Relaxed point defects in ErGaO3 (P63cm)

Each is one defect in a periodic cell, named by the atoms that it adds and removes. Nearby atoms may have rearranged, and its site needn't be the most stable one. Unless it was free, the lattice is the bulk crystal's, which may come from another functional.

One interstitial H atom (Er18Ga18HO54, charge +1), loosely relaxed in r2SCAN:
91
Lattice="8.9811 5.1853 0 0 10.3705 0 0 0 11.5816" pbc="T T T"
Ga 7.974 13.811 -0.001
O 5.989 6.918 0.211
O 2.998 8.645 0.211
O 8.975 8.641 0.211
O 2.997 12.092 0.211
O 8.975 12.093 0.212
O 5.986 13.819 0.211
O 2.075 3.593 1.878
O 4.833 5.185 1.879
O 2.075 6.778 1.88
O 8.066 6.771 1.885
O 5.075 8.79 1.882
O 1.832 10.37 1.885
O 7.814 10.37 1.882
O 5.074 11.952 1.882
O 8.065 13.969 1.886
Er 5.985 6.92 2.68
Er 3.002 8.643 2.679
Er 8.978 8.65 2.678
Er 3.002 12.099 2.678
Er 8.977 12.092 2.679
Er 5.984 13.821 2.68
Er 0 0 3.131
Er 2.994 5.186 3.158
Er 5.988 10.372 3.174
O 1.067 1.849 3.914
O 4.071 3.32 3.9
O 0.841 5.185 3.9
O 6.849 5.186 3.916
O 4.072 7.051 3.9
O 1.067 8.523 3.914
O 7.071 8.497 3.912
O 3.823 10.372 3.912
O 7.07 12.245 3.913
O 2.995 5.188 5.518
O 5.988 10.373 5.523
O 8.975 5.184 5.612
Ga 1.085 1.884 5.765
Ga 3.99 3.465 5.78
Ga 1.005 5.187 5.781
Ga 6.822 5.186 5.771
Ga 3.99 6.911 5.781
Ga 1.082 8.493 5.766
Ga 6.983 8.647 5.778
Ga 3.996 10.372 5.779
Ga 6.983 12.097 5.78
O 3.012 1.756 6.005
O 0.012 3.489 6.005
O 5.959 3.456 6.005
O 0.013 6.887 6.005
O 5.959 6.919 6.005
O 3.011 8.621 6.005
H 0.026 10.383 6.589
O 0.89 1.542 7.626
O 7.191 5.186 7.637
O 0.893 8.825 7.631
O 3.905 3.605 7.676
O 1.17 5.186 7.677
O 3.905 6.766 7.677
O 6.907 8.778 7.66
O 4.148 10.371 7.661
O 6.907 11.964 7.662
Er 5.986 6.917 8.486
Er 2.997 8.644 8.486
Er 8.978 8.644 8.485
Er 2.996 12.097 8.485
Er 8.979 12.096 8.486
Er 5.986 13.824 8.486
Er 2.994 5.185 8.967
Er 5.988 10.37 8.952
Er 8.979 5.183 9.059
O 1.906 3.302 9.689
O 5.167 5.185 9.692
O 7.905 7.05 9.698
O 1.907 7.067 9.691
O 4.909 8.503 9.688
O 2.152 10.37 9.698
O 8.145 10.369 9.687
O 4.908 12.236 9.687
O 7.904 13.689 9.699
O 2.993 5.183 11.308
O 5.988 10.368 11.304
O 8.979 15.55 11.341
Ga 1.992 3.448 11.568
Ga 4.998 5.185 11.569
Ga 1.992 6.92 11.57
Ga 7.977 6.923 11.579
Ga 4.989 8.64 11.569
Ga 2.008 10.369 11.579
Ga 7.984 10.368 11.568
Ga 4.988 12.097 11.568

One interstitial H atom (Er18Ga18HO54, charge -1), loosely relaxed in r2SCAN:
91
Lattice="8.9811 5.1853 0 0 10.3705 0 0 0 11.5816" pbc="T T T"
O 2.993 1.729 0.202
O 5.993 6.922 0.194
O 2.994 8.637 0.202
O 8.976 8.644 0.202
O 8.976 12.093 0.202
O 5.993 13.814 0.194
O 4.805 5.185 1.836
O 2.068 3.597 1.865
O 2.068 6.774 1.862
O 8.068 6.771 1.86
O 5.068 8.8 1.857
O 1.819 10.371 1.858
O 7.817 10.37 1.867
O 5.067 11.942 1.859
O 8.068 13.97 1.86
Er 2.99 1.729 2.68
Er 5.973 3.458 2.655
Er 5.974 6.914 2.655
Er 2.991 8.643 2.679
Er 8.978 8.637 2.69
Er 8.978 12.103 2.69
Er 2.992 5.186 3.153
Er 8.945 5.185 3.168
Er 5.979 10.371 3.177
O 6.74 5.187 3.842
O 1.081 1.854 3.891
O 4.083 3.342 3.864
O 0.839 5.186 3.887
O 4.083 7.031 3.864
O 1.081 8.516 3.888
O 7.056 8.493 3.881
O 3.834 10.372 3.874
O 7.056 12.249 3.881
O 3.003 5.188 5.503
O 8.769 5.181 5.473
O 5.979 10.373 5.507
H 1.98 10.374 5.709
Ga 1.089 1.572 5.76
Ga 4.023 3.507 5.775
Ga 0.977 5.187 5.77
Ga 6.913 5.186 5.755
Ga 4.021 6.869 5.775
Ga 6.991 8.647 5.762
Ga 1.082 8.791 5.758
Ga 3.838 10.372 5.762
Ga 6.991 12.098 5.762
O 3.097 1.891 6.019
O 5.982 3.467 5.992
O 5.982 6.909 5.992
O 3.09 8.485 6.019
O 8.979 8.641 5.985
O 8.98 12.106 5.985
O 0.924 1.575 7.649
O 0.925 8.796 7.649
O 4.133 10.371 7.646
O 3.941 3.656 7.706
O 1.177 5.187 7.66
O 7.127 5.186 7.685
O 3.94 6.717 7.704
O 6.895 8.779 7.657
O 6.895 11.963 7.657
Er 3.008 1.751 8.439
Er 0.006 3.451 8.426
Er 0.005 6.92 8.427
Er 3.007 8.621 8.439
Er 5.993 3.464 8.476
Er 5.993 6.907 8.474
Er 0.007 10.37 8.937
Er 5.982 10.37 8.928
Er 2.996 5.186 8.968
O 1.903 3.305 9.682
O 5.164 5.185 9.709
O 1.903 7.066 9.68
O 7.919 7.062 9.679
O 4.906 8.508 9.68
O 2.169 10.371 9.676
O 8.148 10.37 9.668
O 4.906 12.233 9.681
O 7.918 13.678 9.679
O 2.977 5.183 11.298
O 8.977 5.182 11.288
O 5.992 10.368 11.284
Ga 2.001 10.369 11.55
Ga 1.987 3.448 11.557
Ga 4.992 5.183 11.556
Ga 1.986 6.92 11.555
Ga 7.986 6.92 11.552
Ga 4.988 8.642 11.554
Ga 7.987 10.369 11.55
Ga 4.987 12.096 11.555
Ga 7.985 13.818 11.553

One interstitial H atom (Er48Ga48HO144, atomic moments summing to 0.7 μB), relaxed in r2SCAN:
241
Lattice="-8.9811 -5.1853 -11.5816 -8.9811 -5.1853 11.5816 -14.9686 5.1853 0" pbc="T T T"
O -15.883 -3.601 -9.7
O -9.9 -3.601 -9.694
O -18.877 -1.585 -9.696
O -22.12 0 -9.688
Er -17.961 -3.46 -8.893
Er -11.984 -3.456 -8.895
Er -20.954 -1.731 -8.887
Er -14.971 -1.729 -8.892
Er -14.971 -5.188 -8.409
Er -8.996 -5.186 -8.406
Er -17.956 0 -8.409
O -11.175 -5.186 -7.685
O -19.869 -3.329 -7.68
O -13.895 -3.316 -7.675
O -7.903 -3.318 -7.669
O -22.872 -1.869 -7.671
O -16.883 -1.873 -7.675
O -10.899 -1.873 -7.675
O -20.108 -0.001 -7.672
O -14.967 -5.191 -6.062
O -9.076 -5.189 -6.07
O -17.955 -0.003 -6.059
H -21.95 0.001 -6.011
Ga -13.973 -6.927 -5.797
Ga -16.962 -5.195 -5.797
Ga -11.029 -5.187 -5.799
Ga -19.934 -3.49 -5.797
Ga -13.975 -3.455 -5.797
Ga -7.981 -3.455 -5.797
Ga -22.951 -1.738 -5.797
Ga -16.959 -1.738 -5.797
Ga -10.976 -1.737 -5.797
Ga -19.952 -0.004 -5.794
Ga -13.973 -0.004 -5.797
O -23.95 -3.463 -5.575
O -17.949 -3.469 -5.574
O -11.989 -3.453 -5.573
O -5.943 -3.388 -5.558
O -20.913 -1.8 -5.558
O -26.957 -1.738 -5.574
O -14.969 -1.73 -5.574
O -8.982 -1.729 -5.575
O -20.037 -6.776 -3.907
O -14.058 -6.774 -3.905
O -22.782 -5.187 -3.907
O -16.796 -5.194 -3.905
O -10.831 -5.187 -3.902
O -26.028 -3.602 -3.907
O -20.026 -3.625 -3.897
O -14.06 -3.604 -3.905
O -8.063 -3.603 -3.914
O -23.032 -1.587 -3.915
O -17.049 -1.59 -3.907
O -11.06 -1.588 -3.907
O -5.056 -1.563 -3.898
O -19.798 -0.002 -3.912
O -13.804 -0.003 -3.906
O -17.046 1.584 -3.907
Er -17.96 -6.919 -3.098
Er -11.979 -6.917 -3.097
Er -29.937 -3.461 -3.097
Er -23.949 -3.46 -3.102
Er -17.956 -3.465 -3.095
Er -11.98 -3.458 -3.097
Er -5.982 -3.449 -3.104
Er -20.951 -1.739 -3.103
Er -14.969 -1.731 -3.099
Er -8.981 -1.729 -3.102
Er -14.967 1.727 -3.099
Er -17.955 3.46 -3.096
Er -26.943 -5.187 -2.616
Er -20.952 -5.193 -2.614
Er -14.97 -5.19 -2.614
Er -8.982 -5.187 -2.626
Er -17.962 -0.002 -2.62
Er -11.975 -0.002 -2.617
Er -5.985 0.005 -2.615
O -19.041 -8.502 -1.88
O -22.037 -7.059 -1.882
O -16.048 -7.06 -1.878
O -24.784 -5.185 -1.885
O -18.792 -5.192 -1.878
O -12.813 -5.187 -1.882
O -28.024 -3.319 -1.881
O -22.034 -3.319 -1.887
O -16.046 -3.317 -1.882
O -10.059 -3.317 -1.889
O -25.028 -1.872 -1.887
O -19.04 -1.872 -1.886
O -13.057 -1.869 -1.883
O -7.066 -1.869 -1.888
O -21.789 -0.002 -1.892
O -15.805 0 -1.884
O -9.815 -0.002 -1.886
O -19.04 1.869 -1.888
O -13.054 1.868 -1.883
O -16.044 3.314 -1.88
O -26.944 -5.184 -0.269
O -20.957 -5.184 -0.269
O -14.972 -5.185 -0.267
O -8.982 -5.184 -0.277
O -17.964 0.001 -0.273
O -11.976 0.002 -0.271
O -5.99 0.002 -0.273
Ga -18.965 -8.635 -0.003
Ga -21.959 -6.914 -0.006
Ga -15.972 -6.916 -0.002
Ga -30.933 -5.182 0.002
Ga -24.945 -5.182 -0.008
Ga -18.957 -5.184 -0.004
Ga -12.971 -5.182 -0.006
Ga -27.945 -3.451 -0.004
Ga -21.958 -3.451 -0.009
Ga -15.971 -3.45 -0.005
Ga -9.982 -3.451 -0.011
Ga -24.951 -1.729 -0.009
Ga -18.964 -1.73 -0.008
Ga -12.977 -1.729 -0.007
Ga -6.99 -1.729 -0.01
Ga -21.951 0.002 -0.014
Ga -15.965 0.004 -0.006
Ga -9.976 0.002 -0.009
Ga -3.991 0.004 -0.007
Ga -18.965 1.734 -0.01
Ga -12.977 1.735 -0.005
Ga -6.99 1.735 -0.008
Ga -15.971 3.456 -0.003
Ga -9.983 3.456 -0.005
O -20.959 -8.639 0.218
O -14.969 -8.64 0.223
O -23.953 -6.912 0.215
O -17.964 -6.913 0.222
O -11.976 -6.912 0.214
O -23.95 -3.455 0.213
O -17.964 -3.455 0.216
O -11.975 -3.454 0.212
O -5.989 -3.455 0.21
O -20.957 -1.728 0.212
O -14.971 -1.725 0.216
O -8.982 -1.727 0.211
O -2.996 -1.728 0.214
O -14.97 1.731 0.218
O -8.983 1.73 0.215
O -11.976 3.459 0.221
O -21.875 -6.766 1.884
O -15.885 -6.771 1.889
O -25.112 -5.184 1.883
O -19.126 -5.185 1.887
O -13.137 -5.182 1.882
O -27.858 -3.599 1.886
O -21.871 -3.6 1.882
O -15.884 -3.598 1.884
O -9.894 -3.602 1.878
O -24.863 -1.584 1.881
O -18.878 -1.585 1.883
O -12.89 -1.585 1.882
O -6.903 -1.586 1.88
O -22.12 -0.002 1.879
O -16.134 0.001 1.884
O -10.144 -0.004 1.88
O -4.166 -0.001 1.879
O -18.88 1.581 1.88
O -12.891 1.586 1.886
O -15.888 3.6 1.888
Er -14.966 -8.64 2.696
Er -17.965 -6.914 2.694
Er -11.972 -6.911 2.689
Er -23.949 -3.456 2.69
Er -17.963 -3.456 2.691
Er -11.972 -3.457 2.688
Er -5.99 -3.459 2.687
Er -20.956 -1.729 2.689
Er -14.968 -1.728 2.69
Er -8.98 -1.731 2.688
Er -3.002 -1.73 2.686
Er -14.97 1.728 2.693
Er -20.958 -5.185 3.174
Er -14.967 -5.181 3.171
Er -8.98 -5.186 3.171
Er -17.964 -0.001 3.174
Er -11.973 -0.005 3.171
O -13.881 -7.041 3.902
O -23.117 -5.186 3.907
O -17.126 -5.186 3.907
O -11.137 -5.184 3.906
O -25.862 -3.314 3.907
O -19.876 -3.316 3.907
O -13.884 -3.311 3.905
O -7.9 -3.318 3.906
O -22.869 -1.871 3.906
O -16.882 -1.87 3.906
O -10.891 -1.875 3.904
O -4.914 -1.874 3.905
O -20.123 -0.002 3.906
O -14.132 0 3.907
O -8.146 -0.005 3.906
O -16.885 1.871 3.907
O -20.955 -5.188 5.521
O -14.965 -5.174 5.519
O -23.944 -0.004 5.519
O -17.962 -0.004 5.52
O -11.97 -0.016 5.519
Ga -13.944 -6.883 5.784
Ga -16.965 -5.188 5.784
Ga -10.971 -5.186 5.785
Ga -25.938 -3.455 5.785
Ga -19.953 -3.458 5.785
Ga -13.964 -3.45 5.783
Ga -7.978 -3.46 5.785
Ga -22.946 -1.737 5.785
Ga -16.96 -1.736 5.784
Ga -10.97 -1.743 5.784
Ga -19.961 -0.006 5.785
Ga -13.971 -0.005 5.784
Ga -16.963 1.728 5.784
O -23.946 -3.459 6.007
O -17.96 -3.46 6.006
O -11.972 -3.462 6.006
O -26.929 -1.723 6.008
O -20.954 -1.733 6.007
O -14.967 -1.729 6.006
O -8.978 -1.735 6.007
O -20.956 1.722 6.008
O -16.796 -5.186 7.674
O -10.804 -5.183 7.677
O -20.04 -3.603 7.676
O -14.05 -3.597 7.674
O -8.064 -3.605 7.676
O -23.033 -1.586 7.675
O -17.046 -1.586 7.674
O -19.791 -0.003 7.676
Er -17.961 -3.458 8.482
Er -11.973 -3.459 8.483
Er -20.955 -1.73 8.484
Er -14.967 -1.729 8.482
Er -23.947 -0.001 8.969
O -12.805 -5.182 9.701
O -16.049 -3.312 9.697
O -19.042 -1.872 9.7
O -21.789 -0.002 9.704
O -8.983 -5.183 11.317
